Relaxed structures from a DFT study of the aqueous equilibrium [Ru(H2O)6]³⁺ + C4H2O4²⁻ ⇌ [Ru(C4H3O4)(OH)(H2O)4]⁺ + H2O; ligand, in any protonation state: maleate

They can include metastable forms and fragments. Learned potentials proposed many of the starting structures.

A dissolved species (4 C, 12 H, 9 O and 1 Ru atoms, charge +1, doublet), relaxed in B3LYP-D4 in a continuum of water:
26
pbc="F F F"
Ru 0.483 1.023 1.113
O -0.658 -0.56 0.475
C -0.216 -1.678 0.043
O 0.939 -2.125 0.191
C -1.224 -2.525 -0.679
C -1.649 -2.321 -1.935
C -1.18 -1.215 -2.796
O -1.844 -1.163 -3.951
O -0.281 -0.426 -2.531
H -1.601 -3.386 -0.117
H -2.379 -2.999 -2.382
O 0.143 0.596 3.115
O 1.545 2.737 1.787
O -1.086 2.125 0.989
O 2.254 -0.142 1.24
O 0.983 1.31 -0.867
H -1.506 -0.426 -4.494
H -0.671 0.096 3.301
H 0.136 1.369 3.707
H 1.121 3.573 1.525
H 2.459 2.796 1.458
H -1.764 1.687 0.446
H 2.643 -0.237 2.124
H 1.964 -1.046 0.922
H 0.897 2.22 -1.196
H 0.492 0.718 -1.49

A dissolved species (4 C, 10 H, 8 O and 1 Ru atoms, charge +1, doublet), relaxed in B3LYP-D4 in a continuum of water:
23
pbc="F F F"
Ru 0.353 0.585 0.588
O -0.35 0.537 -1.338
C -1.033 -0.299 -1.95
O -1.482 -0.012 -3.155
C -1.463 -1.618 -1.47
C -0.826 -2.442 -0.619
C 0.538 -2.365 0.003
O 0.938 -1.317 0.645
O 1.233 -3.385 -0.069
H -2.394 -1.965 -1.924
H -1.307 -3.405 -0.422
O -1.414 0.268 1.261
O 0.014 2.66 0.518
O 2.293 1.012 -0.213
O 1.153 0.75 2.529
H -1.393 0.072 2.213
H 2.316 1.614 -0.975
H 0.552 1.163 3.174
H -0.708 2.936 -0.074
H -0.154 3.092 1.373
H 2.948 1.348 0.421
H 1.387 -0.116 2.908
H -1.2 0.885 -3.424

A dissolved species (4 C, 12 H, 9 O and 1 Ru atoms, charge +1, doublet), relaxed in B3LYP-D4 in a continuum of water:
26
pbc="F F F"
Ru 0.399 1.035 1.167
O -0.713 -0.577 0.538
C -0.235 -1.68 0.106
O 0.927 -2.1 0.275
C -1.207 -2.541 -0.648
C -1.548 -2.372 -1.935
C -1.013 -1.295 -2.793
O -1.557 -1.31 -4.011
O -0.162 -0.472 -2.475
H -1.632 -3.378 -0.084
H -2.252 -3.058 -2.41
O -0.106 0.667 3.141
O 1.422 2.788 1.804
O -1.148 2.135 0.871
O 2.124 -0.153 1.526
O 1.062 1.255 -0.767
H -1.179 -0.59 -4.553
H -0.898 0.116 3.273
H -0.214 1.452 3.706
H 0.972 3.606 1.529
H 2.331 2.866 1.469
H -1.898 1.588 0.583
H 1.912 -1.012 1.058
H 2.959 0.19 1.169
H 1.064 2.161 -1.118
H 0.592 0.678 -1.42

A dissolved species (4 C, 12 H, 9 O and 1 Ru atoms, charge +1, doublet), relaxed in B3LYP-D4 in a continuum of water:
26
pbc="F F F"
Ru 1.131 -1.083 0.539
O -0.317 -0.667 -0.82
C -0.256 0.228 -1.741
O 0.774 0.773 -2.168
C -1.581 0.579 -2.352
C -2.425 1.502 -1.867
C -2.144 2.286 -0.647
O -3.134 3.124 -0.343
O -1.122 2.214 0.027
H -1.837 0.036 -3.269
H -3.366 1.713 -2.377
O -0.209 -2.471 1.396
O 2.429 -1.414 2.147
O 1.908 -2.488 -0.519
O 0.327 0.552 1.655
O 2.532 0.215 -0.333
H -2.91 3.624 0.465
H -1.067 -2.511 0.937
H -0.422 -2.295 2.328
H 2.342 -2.278 2.587
H 3.376 -1.304 1.95
H 1.659 -3.358 -0.164
H -0.191 1.174 1.092
H -0.259 0.3 2.388
H 2.044 0.562 -1.136
H 2.72 0.988 0.226

A dissolved species (4 C, 12 H, 9 O and 1 Ru atoms, charge +1, doublet), relaxed in B3LYP-D4 in a continuum of water:
26
pbc="F F F"
Ru 1.574 0.206 0.599
O -1.494 0.79 1.675
C -1.315 -0.291 1.092
O -0.182 -0.793 0.75
C -2.498 -1.156 0.77
C -3.134 -1.172 -0.411
C -2.73 -0.327 -1.554
O -1.824 0.499 -1.544
O -3.48 -0.543 -2.633
H -2.851 -1.795 1.587
H -3.998 -1.82 -0.565
O 2.434 -1.555 -0.192
O 0.896 0.791 -1.342
O 3.381 1.183 0.189
O 0.806 1.972 1.431
O 2.208 -0.34 2.33
H -3.185 0.033 -3.365
H 1.82 -2.071 -0.744
H 2.726 -2.165 0.508
H -0.084 0.715 -1.436
H 1.274 0.275 -2.074
H 3.911 0.794 -0.529
H 3.317 2.136 0
H 0.787 2.713 0.802
H -0.148 1.738 1.625
H 1.791 0.185 3.033

A dissolved species (4 C, 10 H, 8 O and 1 Ru atoms, charge +1, doublet), relaxed in B3LYP-D4 in a continuum of water:
23
pbc="F F F"
Ru 0.64 0.56 -0.245
O 0.244 -0.923 1.116
C -0.595 -1.837 1.122
O -0.529 -2.773 2.047
C -1.687 -2.047 0.162
C -2.377 -1.119 -0.522
C -2.361 0.381 -0.45
O -1.263 1.056 -0.557
O -3.459 0.938 -0.353
H -1.984 -3.093 0.06
H -3.185 -1.485 -1.164
O 0.743 -0.738 -1.65
O 0.588 1.963 1.374
O 1.134 2.07 -1.629
O 2.668 0.29 0.235
H 0.926 1.643 2.228
H 0.867 -0.296 -2.507
H 2.895 -0.602 0.553
H 1.814 2.696 -1.324
H 0.369 2.617 -1.881
H 3.302 0.495 -0.474
H 0.23 -2.616 2.644
H 1.017 2.82 1.213

A dissolved species (4 C, 12 H, 9 O and 1 Ru atoms, charge +1, doublet), relaxed in B3LYP-D4 in a continuum of water:
26
pbc="F F F"
Ru 0.691 -0.47 1.482
O 0.936 0.106 -0.509
C 0.524 1.209 -1.013
O 0.262 2.25 -0.383
C 0.39 1.213 -2.508
C -0.71 0.834 -3.178
C -1.934 0.353 -2.507
O -2.904 0.059 -3.37
O -2.086 0.237 -1.295
H 1.265 1.571 -3.062
H -0.738 0.88 -4.268
O 2.612 0.185 1.88
O 0.443 -1.175 3.264
O -0.022 1.413 2.07
O 1.51 -2.342 0.95
O -1.221 -1.047 0.924
H -0.008 -0.533 3.837
H 1.372 -2.587 0.018
H -1.29 -1.997 0.726
H 0.016 1.944 1.22
H 2.686 0.913 2.521
H -1.541 -0.574 0.112
H -3.694 -0.253 -2.888
H 1.152 -3.081 1.472
H -0.954 1.396 2.344
H 3.242 -0.502 2.162

A dissolved species (4 C, 12 H, 9 O and 1 Ru atoms, charge +1, doublet), relaxed in B3LYP-D4 in a continuum of water:
26
pbc="F F F"
Ru -0.398 -1.07 1.221
O -0.11 -0.609 -0.793
C 0.99 -0.207 -1.311
O 2.128 -0.375 -0.836
C 0.851 0.5 -2.628
C 0.654 1.82 -2.77
C 0.54 2.745 -1.626
O 0.396 4.012 -2.011
O 0.583 2.428 -0.441
H 0.939 -0.134 -3.517
H 0.584 2.265 -3.764
O 1.642 -0.862 1.677
O -0.695 -1.42 3.099
O -0.621 0.974 1.502
O -0.139 -3.072 0.771
O -2.449 -1.304 0.788
H -1.616 -1.668 3.282
H -0.893 -3.652 0.979
H -2.693 -0.995 -0.102
H -0.176 1.509 0.795
H 2.025 -1.665 2.07
H -3.042 -0.832 1.399
H 0.331 4.592 -1.227
H 0.65 -3.492 1.158
H -1.551 1.259 1.508
H 2.069 -0.745 0.778

A dissolved species with 12 outer waters (4 C, 36 H, 21 O and 1 Ru atoms, charge +1, doublet), relaxed in B3LYP-D4 in a continuum of water:
62
pbc="F F F"
Ru 1.279 -0.347 -0.674
O -0.067 0.125 -2.207
C -0.196 1.272 -2.771
O 0.648 2.186 -2.766
C -1.476 1.487 -3.527
C -2.687 1.67 -2.981
C -2.956 1.676 -1.522
O -4.205 1.41 -1.226
O -2.096 1.917 -0.667
H -1.37 1.506 -4.617
H -3.561 1.794 -3.625
O 0.075 -1.944 -0.103
O 2.404 -0.745 1.022
O 2.327 -1.553 -1.801
O 0.188 1.018 0.452
O 2.529 1.226 -1.22
H -4.348 1.258 -0.212
H -0.77 -1.981 -0.626
H -0.211 -1.881 0.851
H 2.218 -1.588 1.518
H 3.386 -0.616 0.948
H 2.455 -2.402 -1.347
H -0.618 1.37 0.012
H -0.046 0.821 1.399
H 1.965 1.806 -1.799
H 2.842 1.745 -0.434
O -4.581 0.826 1.242
H -4.156 -0.067 1.244
H -3.965 1.397 1.752
O -0.401 0.848 3.043
H 0.438 1.323 3.266
H -1.106 1.522 2.913
O -3.285 -1.593 1.018
H -3.882 -2.356 1.056
H -2.935 -1.579 0.095
O 4.91 -0.752 -1.951
H 5.425 -1.531 -2.208
H 3.96 -1.05 -1.96
O 3.559 2.233 1.056
H 4.07 3.056 1.013
H 4.224 1.504 1.024
O -2.487 2.445 2.118
H -2.627 3.379 2.34
H -2.321 2.425 1.151
O 1.74 -2.86 2.535
H 0.777 -2.688 2.594
H 1.812 -3.725 2.103
O -2.144 -1.595 -1.509
H -2.464 -2.203 -2.219
H -1.6 -0.908 -1.948
O -0.878 -1.789 2.397
H -0.718 -0.867 2.705
H -1.798 -1.786 2.041
O 4.968 -0.089 0.662
H 5.695 -0.504 1.148
H 5.081 -0.34 -0.296
O -3.041 -3.262 -3.489
H -2.726 -4.175 -3.4
H -4.009 -3.339 -3.502
O 2.063 1.966 3.424
H 2.572 2.086 2.588
H 2.121 2.819 3.879
